Relaxed structures: Pnma CaZrO3(001) on Pnma YScO3(001)

1 cell of CaZrO3(001) on 1 of YScO3(001), with [100] along [100]; the film is strained by −0.9% and −1.4% in the plane and +0.9% along its normal. The learned potential PET-MAD placed the film on the substrate, for up to three pairs of terminations. DFT then relaxed up to 6 Å on each side of the interface, with the rest of the substrate held and the rest of the film rigid, and the same atoms of each slab alone.

The interface (14 Ca, 84 O, 14 Sc, 14 Y and 14 Zr atoms), relaxed in r2SCAN+rVV10:
140
Lattice="5.7148 0 0 0 7.8883 0 0 0 51.2" pbc="T T F"
O 2.092 0.181 6.902
O 2.09 3.762 6.898
O 0.326 5.915 7.167
Y 3.076 1.974 7.638
Sc 0.224 3.983 7.683
Y 2.609 5.918 7.67
Sc 0.224 7.848 7.688
O 5.346 1.972 7.934
O 4.062 4.486 8.755
O 4.067 7.343 8.757
O 1.082 4.363 9.445
O 1.086 7.458 9.445
O 2.532 1.971 9.713
Y 5.357 5.912 10.223
Sc 2.9 3.961 10.39
Sc 2.902 7.87 10.39
Y 0.382 1.973 10.5
O 3.196 5.916 11.091
O 4.611 0.572 11.43
O 4.612 3.376 11.429
O 1.756 0.532 12.062
O 1.756 3.413 12.062
O 0.326 5.916 12.385
Y 3.221 1.972 12.985
Sc 0 0 13.087
Sc 0 3.944 13.087
Y 2.494 5.916 13.19
O 5.389 1.972 13.789
O 3.959 4.476 14.113
O 3.959 7.357 14.113
O 1.102 4.476 14.771
O 1.102 7.357 14.771
O 2.531 1.972 15.094
Y 5.351 5.916 15.693
Sc 2.857 0 15.796
Sc 2.857 3.944 15.796
Y 0.364 1.972 15.898
O 3.183 5.916 16.498
O 4.613 0.532 16.821
O 4.613 3.413 16.821
O 1.756 0.532 17.479
O 1.756 3.413 17.479
O 0.326 5.916 17.802
Y 3.221 1.972 18.402
Sc 0 0 18.504
Sc 0 3.944 18.504
Y 2.494 5.916 18.607
O 5.389 1.972 19.206
O 3.959 4.476 19.529
O 3.959 7.357 19.529
O 1.102 4.481 20.175
O 1.1 7.354 20.177
O 2.53 1.972 20.513
Y 5.346 5.916 21.107
Sc 2.85 3.944 21.195
Sc 2.851 7.886 21.197
Y 0.356 1.968 21.326
O 3.171 5.915 21.892
O 4.603 0.514 22.23
O 4.603 3.424 22.23
O 1.748 0.523 22.875
O 1.75 3.421 22.876
O 0.311 5.913 23.221
Y 3.238 1.972 23.768
Sc 0.003 0.005 23.925
Sc 0.002 3.932 23.925
Y 2.481 5.91 23.986
O 5.388 1.968 24.528
O 3.923 4.413 24.939
O 3.926 7.406 24.941
O 1.168 4.462 25.562
O 1.172 7.359 25.558
O 2.607 1.967 25.959
Ca 5.412 5.913 26.568
Ca 0.274 1.969 26.706
Zr 2.842 3.945 26.668
Zr 2.844 7.878 26.666
O 3.113 5.911 27.298
O 4.571 0.459 27.76
O 4.568 3.473 27.762
O 1.71 0.472 28.345
O 1.708 3.459 28.345
O 0.249 5.911 28.829
Ca 3.146 1.966 29.399
Zr 5.708 3.938 29.451
Ca 2.56 5.911 29.54
Zr 5.709 7.884 29.45
O 5.463 1.967 30.083
O 3.994 4.395 30.565
O 3.994 7.428 30.564
O 1.137 4.392 31.146
O 1.138 7.43 31.146
O 2.612 1.967 31.64
Ca 5.421 5.911 32.191
Ca 0.287 1.967 32.329
Zr 2.854 3.938 32.259
Zr 2.854 7.883 32.26
O 3.095 5.911 32.879
O 4.571 0.448 33.375
O 4.57 3.486 33.373
O 1.714 0.448 33.956
O 1.712 3.485 33.956
O 0.238 5.911 34.45
Ca 3.145 1.967 35.001
Zr 5.711 3.939 35.07
Ca 2.563 5.911 35.139
Zr 5.712 7.883 35.07
O 5.47 1.967 35.69
O 3.995 4.392 36.183
O 3.995 7.43 36.184
O 1.137 4.392 36.766
O 1.138 7.43 36.766
O 2.612 1.967 37.261
Ca 5.421 5.911 37.811
Ca 0.287 1.967 37.949
Zr 2.854 3.938 37.88
Zr 2.854 7.883 37.88
O 3.095 5.911 38.5
O 4.571 0.448 38.995
O 4.57 3.486 38.993
O 1.689 0.476 39.549
O 1.687 3.458 39.548
O 0.233 5.911 40.084
Ca 3.163 1.968 40.572
Zr 0.037 3.938 40.719
Ca 2.549 5.912 40.723
Zr 0.037 7.885 40.72
O 5.421 1.967 41.35
O 3.882 4.287 41.675
O 3.884 7.531 41.678
O 1.206 4.304 42.349
O 1.207 7.52 42.35
O 2.578 1.968 43.548
Zr 3.125 4.013 43.483
Zr 3.126 7.811 43.484
Ca 0.227 1.969 43.58
Ca 0.282 5.913 43.799
O 2.608 5.912 44.167
O 4.878 0.053 44.313
O 4.875 3.882 44.312

The strained slab of Pnma CaZrO3(001) alone (14 Ca, 42 O and 14 Zr atoms), relaxed in r2SCAN+rVV10:
70
Lattice="5.7148 0 0 0 7.8883 0 0 0 32" pbc="T T F"
O 0.837 3.993 6.758
O 0.838 7.827 6.756
O 3.107 1.966 6.906
Ca 5.43 1.965 7.277
O 3.127 5.909 7.522
Ca 5.483 5.911 7.496
Zr 2.589 0.066 7.585
Zr 2.589 3.865 7.585
O 4.495 0.35 8.725
O 4.494 3.579 8.726
O 1.82 0.355 9.389
O 1.819 3.576 9.389
O 0.293 5.909 9.722
Ca 3.168 1.966 10.341
Zr 5.678 3.938 10.356
Zr 5.679 7.881 10.357
Ca 2.545 5.909 10.505
O 5.483 1.965 10.982
O 4.019 4.419 11.517
O 4.019 7.4 11.517
O 1.137 4.39 12.079
O 1.138 7.428 12.079
O 2.612 1.965 12.573
Ca 5.421 5.909 13.124
Zr 2.854 3.937 13.193
Zr 2.854 7.881 13.193
Ca 0.287 1.965 13.262
O 3.095 5.909 13.812
O 4.571 0.446 14.308
O 4.57 3.484 14.306
O 1.714 0.446 14.889
O 1.712 3.483 14.889
O 0.238 5.909 15.384
Ca 3.145 1.965 15.934
Zr 5.711 3.937 16.003
Zr 5.712 7.881 16.003
Ca 2.563 5.909 16.072
O 5.47 1.965 16.623
O 3.995 4.39 17.117
O 3.995 7.428 17.118
O 1.137 4.39 17.7
O 1.138 7.428 17.7
O 2.612 1.965 18.194
Ca 5.421 5.909 18.744
Zr 2.854 3.937 18.813
Zr 2.854 7.881 18.814
Ca 0.287 1.965 18.882
O 3.095 5.909 19.433
O 4.571 0.446 19.928
O 4.57 3.484 19.927
O 1.689 0.474 20.482
O 1.687 3.456 20.481
O 0.233 5.909 21.017
Ca 3.163 1.966 21.506
Zr 0.037 3.936 21.652
Ca 2.549 5.91 21.656
Zr 0.037 7.883 21.653
O 5.421 1.965 22.283
O 3.882 4.285 22.608
O 3.884 7.529 22.611
O 1.206 4.303 23.283
O 1.207 7.518 23.283
Zr 3.125 4.012 24.416
Zr 3.126 7.81 24.417
Ca 0.227 1.967 24.513
O 2.578 1.967 24.481
Ca 0.282 5.912 24.732
O 2.608 5.911 25.1
O 4.878 0.052 25.246
O 4.875 3.88 25.245
